Relaxed structures: HfSi on amorphous Al2O3

The learned potential PET-MAD made the oxide and the electrode by melting and quenching. DFT then relaxed the atoms toward forces of 0.1 eV/Å.

A periodic stack of oxide and electrode (Al58Hf34O87Si33), relaxed in r2SCAN:
212
Lattice="10.5 0 0 0 10.5 0 0 0 26.8943" pbc="T T T"
Al 6.731 4.596 -0.002
O 9.643 10.027 0.101
Al 5.699 7.567 0.345
O 7.165 8.624 0.293
Al 9.695 3.541 0.465
O 1.571 6.105 0.587
Al 10.436 6.533 0.788
O 6.531 6.096 0.931
O 8.832 2.011 1.042
O 4.093 1.864 1.18
O 0.968 3.273 1.179
O 3.777 4.754 1.176
Al 7.038 1.912 1.305
O 6.229 3.495 1.251
O 2.03 9.668 1.4
Al 4.585 0.142 1.461
O 9.604 5.089 1.487
O 6.326 0.284 1.567
Al 9.622 0.486 1.587
Al 4.601 3.358 1.942
O 5.214 8.456 1.886
Al 2.437 5.598 1.982
Al 7.025 9.223 2.021
O 10.412 7.828 2.071
O 0.494 1.115 2.45
Al 1.501 8.427 2.513
Al 6.746 6.112 2.695
O 2.759 7.233 2.749
O 8.607 9.935 2.719
Al 2.093 0.42 2.872
Al 1.018 2.912 2.916
O 7.503 7.698 2.922
O 7.315 2.046 3.112
O 3.869 10.444 3.063
Al 9.333 4.818 3.229
O 7.592 4.741 3.347
Al 4.37 7.683 3.308
O 1.823 4.748 3.409
Al 9.171 8.038 3.391
O 2.477 2.078 3.497
O 5.196 6.137 3.502
O 5.049 3.501 3.649
O 10.057 3.374 3.899
O 1.37 9.568 3.894
O 9.55 6.339 3.964
Al 6.809 3.384 4.209
Al 7.852 0.833 4.287
Al 4.716 10.332 4.639
O 6.411 10.476 4.638
Al 4.625 4.852 4.826
O 4.486 8.583 4.806
O 9.502 0.691 4.961
O 9.681 8.456 5.071
Al 2.096 5.245 5.208
Al 0.171 9.899 5.202
Al 2.691 2.264 5.251
O 7.876 2.493 5.432
Al 9.873 2.395 5.54
O 3.24 3.886 5.542
O 3.58 6.257 5.463
O 6.168 4.536 5.649
O 3.579 0.752 5.701
Al 9.833 6.733 5.665
O 1.077 2.194 5.78
O 0.828 6.01 6
Al 4.28 7.651 6.327
O 8.511 6.041 6.573
O 1.006 10.064 6.72
Al 6.801 5.665 6.85
O 5.766 7.078 7.073
Al 2.725 10.405 7.068
O 3.605 8.914 7.344
Hf 7.604 2.721 7.525
Si 10.014 3.122 8.345
Hf 0.103 0.334 8.511
Hf 8.892 5.687 8.698
Si 8.897 8.518 8.686
Si 7.91 0.555 8.871
Si 2.72 1.192 9.144
Si 6.505 4.539 9.211
Hf 6.254 7.293 9.217
Si 1.127 5.012 9.259
Si 5.883 2.072 9.41
Si 3.09 6.441 9.416
Hf 3.668 9.001 9.568
Hf 0.675 7.664 10.047
Si 6.177 10.046 10.034
Hf 4.013 4.046 10.255
Hf 0.985 2.58 10.644
Hf 8.425 2.816 10.55
Si 8.545 7.488 10.801
Si 1.51 10.267 10.828
Hf 9.118 10.063 11.113
Si 9.945 5.2 11.16
Hf 4.169 0.996 11.414
Si 4.518 6.925 11.537
Hf 7.023 5.49 11.84
Si 6.014 2.959 11.858
Hf 2.118 5.614 11.882
Hf 6.513 8.604 12.237
Si 2.684 3.118 12.583
Hf 2.679 8.688 12.612
Si 9.572 1.625 12.666
Si 4.539 4.777 12.931
Hf 9.724 7.224 13.217
Hf 0.075 3.901 13.401
Si 4.919 10.107 13.556
Hf 1.536 0.922 13.71
Hf 7.022 1.25 13.661
Si 9.361 9.878 13.919
Si 1.669 6.633 14.211
Si 6.982 6.963 14.174
Si 4.188 1.877 14.273
Si 8.267 5.007 14.29
Hf 4.308 7.058 14.632
Hf 2.885 4.266 15.087
Hf 5.889 3.863 15.207
Si 3.481 9.686 15.212
Hf 1.102 8.806 15.559
Hf 6.698 9.292 15.551
Si 0.682 2.764 15.765
Hf 10.401 5.733 15.937
Si 9.112 8.298 16.199
Hf 8.666 3.323 16.255
Hf 9.666 0.442 16.366
Si 6.997 1.384 16.469
Hf 7.513 6.272 16.588
Hf 2.522 1.152 16.711
Si 2.254 6.566 16.709
Si 4.203 3.032 17.527
Hf 4.556 5.535 17.454
Si 5.747 7.891 17.584
Hf 3.433 8.897 17.852
Si 5.06 0.78 17.991
Hf 1.714 4.181 17.981
Si 1.014 10.036 18.143
Si 9.342 5.004 18.187
Hf 0.081 7.555 18.532
Hf 6.71 3.236 18.671
O 1.977 4.175 19.97
Al 2.716 6.027 19.955
O 3.452 7.952 19.982
Al 5.149 8.87 20.081
O 7.737 2.227 20.281
O 9.303 8.139 20.326
O 6.739 9.802 20.277
Al 8.62 4.948 20.397
O 6.829 4.697 20.47
O 1.143 6.891 20.46
O 6.149 7.39 20.655
Al 7.634 8.383 20.783
O 9.899 3.775 20.93
Al 6.836 0.899 20.995
O 0.317 1.553 21.107
Al 1.269 3.142 21.183
Al 5.646 5.796 21.201
O 3.825 5.696 21.428
Al 9.176 2.137 21.489
Al 10.291 7.283 21.529
Al 2.976 8.499 21.587
O 9.193 5.926 21.79
O 4.474 9.407 21.795
O 1.568 9.492 21.876
O 5.465 1.247 22.043
O 8.348 0.602 22.054
O 2.505 1.957 22.082
Al 1.261 0.667 22.254
O 1.412 4.449 22.541
Al 10.102 4.56 22.65
O 7.561 8.475 22.571
Al 4.104 2.061 22.787
Al 3.037 5.051 22.964
O 6.092 5.87 23.003
O 9.557 2.917 23.099
O 2.672 7.684 23.121
O 4.348 3.761 23.174
O 10.449 7.654 23.304
Al 8.156 9.956 23.344
Al 5.097 10.15 23.351
Al 6.524 7.484 23.666
Al 1.283 8.838 23.652
O 0.678 0.109 23.847
Al 5.851 4.36 23.945
O 7.098 3.166 24.041
O 6.682 0.049 24.096
O 4.168 1.005 24.248
O 9.545 5.123 24.232
O 5.071 8.408 24.154
O 3.166 5.718 24.614
Al 9.393 6.793 24.559
O 9.122 9.494 24.705
Al 9.04 3.389 24.756
Al 3.52 7.546 24.764
Al 7.065 1.594 24.871
O 7.713 7.288 24.918
O 8.795 1.545 25.141
O 2.143 8.734 25.293
Al 10.146 0.404 25.38
O 5.495 4.714 25.645
O 0.078 3.298 25.795
O 3.184 3.142 25.95
Al 4.32 1.628 26.093
O 1.296 0.91 26.236
Al 3.787 5.06 26.196
Al 8.619 8.679 26.206
O 6.097 1.764 26.287
O 8.268 4.065 26.333
O 9.787 7.284 26.251
O 4.296 7.021 26.365
Al 1.552 2.678 26.481
Al 2.285 9.954 26.567
O 3.991 10.383 26.672

A periodic stack of oxide and electrode (Al58Hf34O87Si33), relaxed in r2SCAN:
212
Lattice="10.5 0 0 0 10.5 0 0 0 27.3658" pbc="T T T"
O 5.86 3.264 0.31
O 2.32 7.79 0.31
Al -0.001 0.437 0.443
O 8.643 4.336 0.375
O 3.171 4.063 0.472
O 3.717 1.103 0.569
Al 5.487 1.55 0.614
O 5.878 5.749 0.58
Al 2.591 5.902 0.624
Al 3.156 9.728 0.646
Al 2.577 2.426 0.904
O 0.768 6.059 0.98
O 1.315 9.856 0.986
Al 6.991 4.469 1.178
Al 5.317 7.35 1.31
Al 0.848 8.002 1.318
Al 9.764 5.243 1.444
O 9.503 8.133 1.476
O 4.654 9.176 1.545
O 9.72 1.125 1.842
O 3.77 6.492 1.934
O 8.304 5.999 2.196
O 5.849 1.199 2.315
O 1.982 2.368 2.592
O 10.414 4.107 2.62
Al 0.166 2.363 2.726
O 7.721 9.642 2.683
O 6.245 7.612 2.774
Al 8.114 7.869 2.759
Al 5.911 9.912 2.764
O 6.992 3.894 2.857
O 1.526 7.806 2.992
Al 8.915 0.339 3.448
Al 2.865 6.602 3.447
Al 6.275 2.461 3.701
O 2.291 4.966 3.672
Al 7.694 5.374 3.82
O 10.066 1.605 4.142
Al 2.707 3.226 4.076
O 7.545 1.23 4.264
O 4.456 2.832 4.254
Al 0.464 4.873 4.288
O 8.153 7.157 4.385
Al 0.617 8.252 4.447
O 5.312 9.452 4.362
O 9.851 9.496 4.407
Al 5.583 7.551 4.507
O 5.994 5.74 4.598
O 9.144 4.737 4.705
O 3.776 7.237 4.853
O 1.162 3.401 5.121
O 0.605 6.535 5.052
O 6.61 3.169 5.515
Al 0.061 2.141 5.717
O 1.68 8.97 5.681
O 3.122 1.508 6.029
Al 7.591 1.54 6.054
Al 4.659 2.317 6.069
Al 5.98 4.746 6.061
Al 7.908 7.299 6.14
O 6.346 8.126 6.147
Al 5.485 9.738 6.143
O 0.638 0.654 6.342
O 5.85 0.956 6.342
Al 2.952 7.898 6.334
Al 9.936 9.79 6.35
O 9.013 2.67 6.417
Al 8.807 4.4 6.407
O 9.523 7.972 6.54
Al 2.32 0.097 6.689
O 7.474 5.575 6.654
O 8.47 0.135 6.825
O 4.626 3.995 6.94
Al 0.324 6.709 6.91
O 3.889 9.336 6.894
O 10.014 5.224 7.337
O 2.038 6.809 7.361
Si 1.01 9.653 8.876
Hf 4.333 4.285 9.05
Hf 8.977 0.197 9.12
Si 9.729 8.092 9.204
Si 9.718 2.647 9.31
Si 6.326 0.06 9.39
Hf 3.706 9.601 9.364
Hf 1.74 1.664 9.479
Hf 9.556 5.279 9.466
Hf 1.786 7.068 9.595
Si 4.585 1.751 9.74
Si 6.801 5.427 9.748
Si 4.647 6.987 9.787
Si 1.675 4.271 10.121
Hf 7.192 2.783 10.386
Hf 7.208 8.076 10.454
Si 3.389 5.553 11.284
Si 9.752 7.191 11.319
Si 2.787 0.472 11.587
Hf 0.434 9.63 11.618
Si 8.329 0.582 11.837
Hf 5.519 0.205 11.934
Hf 0.053 2.62 11.929
Si 8.516 4.7 11.957
Hf 3.779 2.964 12.175
Hf 3.578 8.045 12.322
Hf 5.96 5.543 12.41
Hf 0.968 5.718 12.581
Si 6.203 8.215 12.903
Hf 7.408 2.67 13.482
Hf 8.573 7.153 13.62
Si 9.842 0.545 13.732
Si 3.576 5.445 13.683
Si 1.335 8.234 13.848
Si 9.641 4.268 14.001
Si 5.049 1.455 14.197
Si 4.627 9.592 14.245
Hf 2.292 0.6 14.275
Hf 1.729 3.575 14.523
Hf 7.347 10.057 14.55
Si 7.193 5.308 14.984
Hf 5.261 7.244 15.338
Hf 4.905 3.907 15.39
Hf 2.177 6.327 15.722
Hf 10.197 9.158 15.739
Hf 9.542 2.151 15.791
Si 6.675 1.741 15.89
Si 2.535 8.974 15.905
Si 7.91 7.789 16.17
Hf 9.682 5.649 16.294
Si 2.793 2.201 16.601
Hf 4.599 0.144 16.657
Si 7.402 3.651 17.065
Si 1.148 3.845 17.065
Si 4.204 5.592 17.444
Si 0.942 7.691 17.713
Si 9.59 0.495 17.835
Si 6.315 8.747 17.864
Hf 6.801 6.039 18.116
Hf 3.678 8.045 18.135
Hf 1.637 10.444 18.073
Hf 7.06 0.935 18.333
Hf 4.792 3.123 18.435
Hf 9.019 8.498 18.627
Hf 9.658 3.182 18.748
Si 9.427 5.89 18.916
Si 7.186 3.335 19.599
O 3.514 8.237 20.216
O 1.389 10.243 20.193
O 0.073 2.216 20.274
O 4.19 3.553 20.337
Al 10.165 0.397 20.481
O 6.372 6.538 20.526
O 9.557 9.087 20.595
Al 0.372 6.066 20.801
Al 5.598 4.772 20.855
Al 4.824 7.366 21.028
O 1.409 4.659 21.077
Al 2.117 8.896 21.065
O 4.176 5.76 21.44
Al 0.632 3.116 21.649
Al 3.105 4.189 21.63
O 1.436 7.309 21.712
Al 7.62 6.4 21.801
O 9.424 6.472 21.91
O 9.575 0.725 22.14
Al 9.381 8.293 22.123
O 6.624 0.398 22.243
O 2.2 2.53 22.176
O 5.124 8.599 22.25
O 6.722 5.08 22.55
O 7.69 8.047 22.573
O 2.349 9.61 22.741
O 10.043 3.639 22.848
Al 5.554 1.647 22.935
O 4.576 3.128 22.945
Al 8.147 1.089 23.008
Al 6.631 9.311 23.159
Al 2.102 6.572 23.257
O 2.777 4.976 23.353
Al 4.05 9.185 23.535
O 4.218 0.603 23.567
Al 2.788 1.655 23.551
O 7.048 2.433 23.635
O 10.183 8.814 23.579
Al 6.848 4.163 24.042
Al 1.083 9.808 23.988
Al 10.083 4.748 24.115
O 0.556 6.259 24.204
O 3.234 7.634 24.153
Al 3.899 4.065 24.297
O 7.905 10.399 24.347
O 1.296 0.992 24.449
O 5.611 9.086 24.594
O 8.382 4.632 24.838
O 2.868 2.81 25.012
Al 10.389 7.71 24.991
O 5.383 4.412 25.197
O 1.312 8.703 25.416
Al 1.224 2.41 25.589
O 0.202 3.844 25.571
Al 2.895 7.79 25.941
Al 7.995 0.54 25.977
O 8.84 1.989 26.129
O 9.216 7.346 26.14
Al 9.023 3.655 26.189
Al 5.653 9.36 26.317
O 3.548 6.073 26.433
O 3.88 9.248 26.412
O 6.327 0.49 26.749
O 9.157 10.047 26.94
Al 4.791 4.69 26.953
O 1.126 1.85 27.277
Al 8.532 8.392 27.308
O 6.706 8.318 27.35

A periodic stack of oxide and electrode (Al58Hf34O87Si33), relaxed in r2SCAN:
212
Lattice="10.5 0 0 0 10.5 0 0 0 27.7516" pbc="T T T"
O 4.896 2.152 0.064
O 4.381 5.143 0.068
O 10.464 7.336 0.121
O 6.429 10.38 0.07
O 7.142 3.718 0.25
Al 6.17 8.703 0.344
Al 5.449 3.78 0.455
O 0.796 1.564 0.717
O 7.823 8.112 0.787
Al 0.983 3.345 0.927
Al 6.058 1.143 1.149
Al 2.954 5.192 1.243
O 0.758 9.498 1.201
O 4.744 8.605 1.309
Al 8.246 3.373 1.538
O 1.716 6.467 1.676
O 9.992 3.819 1.81
O 2.529 3.527 1.857
Al 0.5 7.781 1.871
O 7.687 1.662 1.97
Al 1.03 0.466 2.139
O 5.132 3.735 2.221
O 6.31 6.721 2.465
O 5.012 1.127 2.613
O 9.528 6.881 2.558
Al 7.893 7.598 2.58
O 7.864 4.6 2.75
O 3.807 6.097 2.723
Al 4.783 7.589 2.672
Al 3.692 2.512 2.771
O 2.591 0.793 2.872
Al 6.148 5.002 2.94
Al 8.36 0.515 3.163
O 10.148 0.542 3.228
Al 9.624 5.151 3.243
O 7.724 9.339 3.219
Al 2.174 6.401 3.49
Al 4.043 10.452 3.547
O 1.339 8.013 3.661
O 0.766 5.375 3.997
O 4.514 8.77 4.013
O 3.251 2.947 4.472
O 5.935 4.996 4.639
O 7.811 7.164 4.554
O 8.296 0.821 4.934
O 9.011 4.723 5.009
Al 7.947 8.854 4.984
Al 10.205 0.456 5.084
O 4.17 0.5 5.227
O 2.847 5.977 5.159
O 9.639 9.208 5.192
O 0.211 2.152 5.311
Al 0.728 8.501 5.289
Al 7.47 5.644 5.365
Al 1.816 2.831 5.633
Al 4.5 5.537 5.649
O 1.366 10.15 5.608
Al 4.321 2.303 5.839
Al 1.196 5.741 5.761
Al 4.988 8.677 5.858
Al 9.75 3.506 6.089
O 5.216 7.013 6.078
O 6.69 9.32 6.163
O 6.031 2.167 6.272
O 0.941 4.171 6.428
Al 2.843 0.119 6.469
Al 7.501 1.168 6.526
O 0.707 7.234 6.5
O 4.454 4.047 6.596
O 2.771 1.867 6.741
O 8.491 2.656 6.919
O 7.133 5.077 6.976
O 3.729 9.2 7.044
Al 6.064 3.682 7.305
Hf 7.441 9.032 8.279
Si 9.658 10.451 8.467
Hf 7.858 5.681 8.825
Hf 10.244 7.686 8.944
Hf 8.384 2.304 9.019
Si 10.338 4.487 9.203
Hf 3.786 9.127 9.193
Si 5.626 7.109 9.323
Si 5.951 3.402 9.7
Si 1.083 9.977 9.745
Si 2.938 1.046 9.778
Si 6.151 9.047 10.548
Hf 0.413 2.176 10.726
Si 2.093 7.775 10.717
Hf 5.603 1.026 10.796
Si 5.854 5.344 10.922
Si 8.797 4.385 10.999
Hf 3.492 3.385 11.077
Hf 8.659 10.186 11.089
Hf 7.908 7.103 11.529
Hf 0.856 5.423 11.572
Si 8.033 2.246 11.666
Si 10.431 8.233 11.77
Hf 4.535 7.373 11.987
Hf 2.087 10.473 12.285
Si 6.537 9.606 12.798
Si 4.196 1.721 13.058
Si 3.119 5.174 13.137
Si 9.83 1.125 13.152
Hf 1.511 2.785 13.533
Si 9.836 6.521 13.548
Hf 1.901 7.741 13.539
Hf 9.021 3.888 13.671
Hf 6.745 1.645 13.928
Si 6.543 7.514 13.877
Hf 8.909 9.115 14.06
Hf 4.51 9.468 14.7
Si 6.554 4.406 14.752
Si 2.897 1.145 15.026
Hf 1.287 5.28 15.094
Hf 4.524 6.414 15.074
Hf 4.177 3.444 15.237
Hf 1.03 10.048 15.399
Si 0.086 7.581 15.675
Hf 9.482 1.431 15.768
Hf 8.249 6.22 15.793
Si 7.321 0.017 16.106
Si 2.571 7.907 16.072
Si 5.242 1.079 16.259
Si 9.802 3.978 16.373
Si 6.238 7.962 16.564
Hf 1.7 2.753 16.931
Hf 7.233 2.836 16.934
Si 3.064 5.301 17.187
Hf 8.95 8.814 17.382
Hf 5.711 5.211 17.542
Hf 3.118 0.036 17.572
Si 0.389 0.517 17.888
Hf 0.445 5.884 17.886
Si 4.473 2.621 17.974
Si 1.171 8.64 18.043
Si 8.434 0.802 18.316
Si 8.336 5.121 18.299
Hf 4.045 7.695 18.325
Hf 5.987 10.045 18.49
Si 6.908 7.361 18.774
Hf 9.847 2.98 18.902
O 3.542 7.569 20.442
O 5.714 10.393 20.582
O 1.917 4.976 20.874
O 9.405 3.06 20.957
Al 4.425 9.104 20.954
Al 2.339 6.58 21.209
O 0.731 7.493 21.228
O 6.471 2.807 21.321
O 1.25 2.16 21.446
Al 7.963 3.878 21.402
O 2.82 10.029 21.372
Al 6.624 1.015 21.548
O 8.098 5.692 21.564
Al 1.25 9.174 21.686
O 0.035 10.426 21.718
O 3.637 2.612 21.817
Al 9.468 6.9 21.788
Al 10.062 1.716 21.94
Al 2.101 3.637 21.872
O 8.301 0.879 22.027
Al 2.591 1.141 22.032
O 8.549 8.307 22.056
Al 5.099 3.485 22.232
O 5.244 5.219 22.256
Al 9.028 9.848 22.503
O 4.867 8.629 22.699
Al 6.835 5.622 22.868
O 2.733 6.696 22.994
O 5.811 0.709 23.108
O 7.673 4.003 23.269
O 10.114 6.358 23.38
O 1.193 8.803 23.447
O 10.169 2.441 23.629
O 2.001 0.87 23.7
O 2.116 3.783 23.686
Al 4.375 7.112 23.687
Al 1.214 7.089 23.844
O 5.062 3.228 24.07
O 6.297 6.78 24.054
Al 5.218 9.767 24.146
O 9.477 10.123 24.196
Al 8.743 3.141 24.445
Al 5.966 1.776 24.509
Al 0.771 10.196 24.539
Al 1.351 2.315 24.616
Al 3.562 4 24.739
O 4.066 8.546 25.028
O 6.911 9.421 24.968
O 7.68 1.74 25.075
O 4.072 5.691 25.071
Al 9.687 5.972 25.098
O 4.873 0.693 25.359
Al 6.973 7.697 25.355
Al 8.311 0.036 25.464
O 9.272 4.38 25.506
O 0.884 6.417 25.47
O 0.585 1.164 25.758
O 2.91 2.715 25.804
O 8.619 7.275 25.823
O 1.194 9.223 25.991
Al 2.896 8.96 26.363
Al 3.817 1.378 26.597
Al 4.391 6.475 26.63
O 5.875 7.464 26.75
O 9.269 9.967 26.881
O 2.891 7.309 27.089
O 2.887 0.034 27.187
Al 0.734 0.091 27.221
Al 1.297 6.422 27.204
Al 9.107 8.246 27.318
O 1.587 4.723 27.664

A periodic stack of oxide and electrode (Al58Hf34O87Si33), relaxed in r2SCAN:
212
Lattice="10.5 0 0 0 10.5 0 0 0 27.9767" pbc="T T T"
O 8.004 10.267 0.048
Al 1.932 8.755 0.073
O 4.69 3.309 0.22
Al 3.811 1.782 0.309
O 5.814 7.982 0.506
Al 9.91 10.222 0.537
Al 2.178 6.112 0.629
O 5.201 0.508 0.695
Al 9.376 5.952 0.673
Al 6.256 3.722 0.842
Al 4.662 9.342 0.843
O 8.802 4.233 0.883
O 1.267 10.155 0.858
O 9.925 1.408 1.001
Al 6.897 0.59 1.113
O 7.245 2.303 1.094
O 0.505 5.74 1.219
O 8.272 7.059 1.408
O 2.54 7.698 1.441
Al 1.277 1.43 1.519
Al 6.556 6.836 1.698
O 5.8 5.216 1.817
Al 9.002 2.674 1.853
O 9.707 9.166 1.936
O 3.123 1.761 2.094
O 2.643 5.054 2.203
O 0.438 3.005 2.508
O 4.256 9.38 2.586
O 7.001 10.04 2.592
Al 0.923 4.725 2.659
Al 8.225 8.619 2.786
Al 4.268 5.196 2.855
Al 3.128 8.087 3.029
O 0.851 0.584 3.302
O 6.847 7.538 3.301
O 8.284 2.433 3.41
Al 0.264 9.429 3.351
O 4.31 6.841 3.481
Al 3.791 2.329 3.622
Al 5.534 10.05 3.733
O 5.294 1.319 3.926
O 4.615 3.913 4.002
O 1.624 8.365 3.952
Al 0.651 2.128 4.112
O 0.019 5.086 4.066
O 9.295 8.818 4.251
Al 7.032 1.871 4.466
O 2.256 2.865 4.506
Al 5.667 7.353 4.611
O 5.295 8.971 5.076
O 7.556 0.466 5.361
O 2.435 5.989 5.393
O 10.209 1.904 5.534
O 5.915 5.917 5.545
Al 1.502 7.43 5.53
O 6.716 3.022 5.741
Al 2.317 4.295 5.697
Al 10.031 5.268 5.726
Al 5.364 4.208 5.797
O 10.313 7.02 5.967
Al 9.147 8.364 5.96
Al 8.964 0.848 6.228
O 7.545 7.821 6.446
O 0.723 4.143 6.51
O 8.485 4.994 6.546
O 3.772 3.685 6.556
O 1.8 8.672 6.731
O 9.826 9.862 6.706
Al 7.065 6.117 7.048
O 1.6 1.316 7.196
Al 0.276 2.567 7.266
Al 7.684 3.492 7.294
O 6.155 4.521 7.466
Al 0.983 10.131 7.498
O 8.92 2.117 7.559
Hf 6.127 8.776 7.839
Hf 3.306 2.432 8.152
Si 4.129 10.345 8.497
Hf 2.54 8.185 8.627
Si 4.818 6.824 9.037
Hf 5.563 4.255 9.436
Si 1.201 3.299 9.586
Si 8.154 4.445 9.81
Si 0.17 6.833 9.755
Si 7.21 9.924 9.918
Hf 8.888 1.853 10.042
Hf 2.022 0.315 10.093
Hf 9.866 9.294 10.126
Hf 2.543 5.748 10.281
Hf 7.404 7.05 10.325
Hf 5.314 1.353 10.363
Hf 4.7 8.744 10.972
Si 1.784 8.306 11.257
Hf 3.437 3.306 11.523
Hf 10.189 4.546 11.513
Si 4.998 5.878 11.548
Si 0.769 2.13 11.564
Hf 6.769 3.589 12.152
Si 3.434 0.427 12.254
Hf 10.001 7.362 12.41
Hf 7.397 0.165 12.52
Hf 0.295 10.332 12.759
Si 9.168 2.313 12.886
Hf 6.619 7.252 13.328
Hf 2.944 6.614 13.406
Si 4.578 9.152 13.643
Hf 1.218 2.945 13.992
Si 0.443 5.443 14.033
Si 8.763 9.02 14.025
Si 5.277 4.84 14.063
Hf 4.444 1.867 14.247
Si 2.087 0.522 14.502
Si 7.102 2.102 14.504
Hf 8.393 4.638 14.579
Hf 9.49 1.238 15.372
Hf 6.555 9.824 15.427
Si 3.146 4.109 15.62
Hf 10.49 7.436 15.716
Si 7.769 7.269 15.861
Hf 3.306 9.137 16.037
Si 2.454 6.368 16.169
Si 0.759 9.966 16.207
Hf 5.249 6.586 16.272
Hf 5.595 3.492 16.578
Si 4.896 0.889 16.708
Hf 0.359 4.171 16.659
Si 8.853 9.343 16.729
Si 8.316 3.166 16.846
Hf 2.326 1.716 16.929
Si 5.494 8.996 17.749
Hf 7.385 0.751 17.979
Si 10.436 0.971 18.012
Hf 8.13 5.614 17.97
Si 0.856 6.388 18
Si 3.394 7.312 18.22
Hf 3.018 4.574 18.467
Si 3.667 10.24 18.606
Hf 1.307 9.038 18.741
Si 4.598 2.101 18.8
Si 5.591 5.345 18.758
Si 7.132 3.253 18.92
Si 9.147 9.713 19.049
O 8.891 6.171 19.771
O 2.51 4.465 20.473
Al 9.726 4.812 20.648
Al 9.871 7.536 20.556
O 0.851 8.644 20.729
O 0.066 3.223 20.916
O 0.348 6.063 21.223
Al 5.175 5.592 21.321
Al 1.783 3.12 21.446
O 6.694 6.455 21.65
O 2.11 1.477 21.818
Al 2.057 5.787 21.765
O 8.772 8.249 21.806
O 8.675 0.952 21.859
O 8.535 4.188 21.884
Al 9.307 2.523 21.976
O 3.754 6.447 21.995
Al 1.331 9.027 22.333
O 2.98 9.534 22.521
Al 8.93 9.907 22.537
O 5.774 4.371 22.694
Al 7.361 5.176 22.697
Al 7.2 7.774 22.734
Al 3.307 0.842 22.904
O 1.866 4.319 22.865
O 1.719 7.35 22.988
Al 3.657 7.934 23.196
O 5.439 8.175 23.241
O 0.079 9.817 23.288
O 3.806 2.533 23.439
O 7.48 9.46 23.492
O 9.747 2.565 23.694
O 7.844 6.411 23.913
Al 5.389 3.126 23.963
O 4.476 0.179 24.127
Al 5.866 9.632 24.151
O 6.866 2.34 24.4
Al 2.874 3.977 24.351
Al 1.025 6.608 24.457
O 10.252 5.385 24.628
Al 8.474 1.907 24.789
Al 10.485 3.673 24.841
O 2.488 5.722 24.94
O 10.356 7.862 24.968
O 3.344 8.267 25.009
Al 0.153 9.709 25.143
O 8.946 0.259 25.237
O 1.59 3.054 25.291
O 4.489 4 25.255
Al 8.983 6.722 25.312
O 1.688 0.076 25.491
Al 3.792 9.989 25.779
O 5.692 9.415 25.922
O 9.155 3.105 26.01
Al 3.268 6.805 26.144
O 5.113 6.506 26.2
O 7.816 7.957 26.155
Al 2.07 1.635 26.27
O 3.76 1.181 26.526
Al 8.393 9.596 26.476
Al 6.105 7.844 26.64
Al 4.846 4.711 26.827
O 9.08 5.809 26.899
O 10.134 9.432 26.935
Al 8.373 4.201 27.094
O 1.726 7.267 27.124
O 6.654 4.457 27.232
O 3.386 5.49 27.516
O 3.532 9.226 27.481
O 1.948 2.098 27.954
